Relaxed crystal structures

Fe6GaSi (R-3m), relaxed in r2SCAN:
{"group": "R-3m", "cell": {"a": 4.058, "c": 19.589}, "sites": [["Ga", "3a", 0, 0, 0], ["Si", "3b", 0, 0, 0.5], ["Fe", "6c", 0, 0, 0.1268], ["Fe", "6c", 0, 0, 0.2502], ["Fe", "6c", 0, 0, 0.3781]]}

Fe7Ga3As (P63/mmc), relaxed in r2SCAN:
{"group": "P6_3/mmc", "cell": {"a": 8.092, "c": 5.046}, "sites": [["Fe", "2a", 0, 0, 0], ["Fe", "6g", 0.5, 0, 0], ["Fe", "6h", 0.1576, 0.3152, 0.25], ["Ga", "6h", 0.8089, 0.6178, 0.25], ["As", "2c", "1/3", "2/3", 0.25]]}
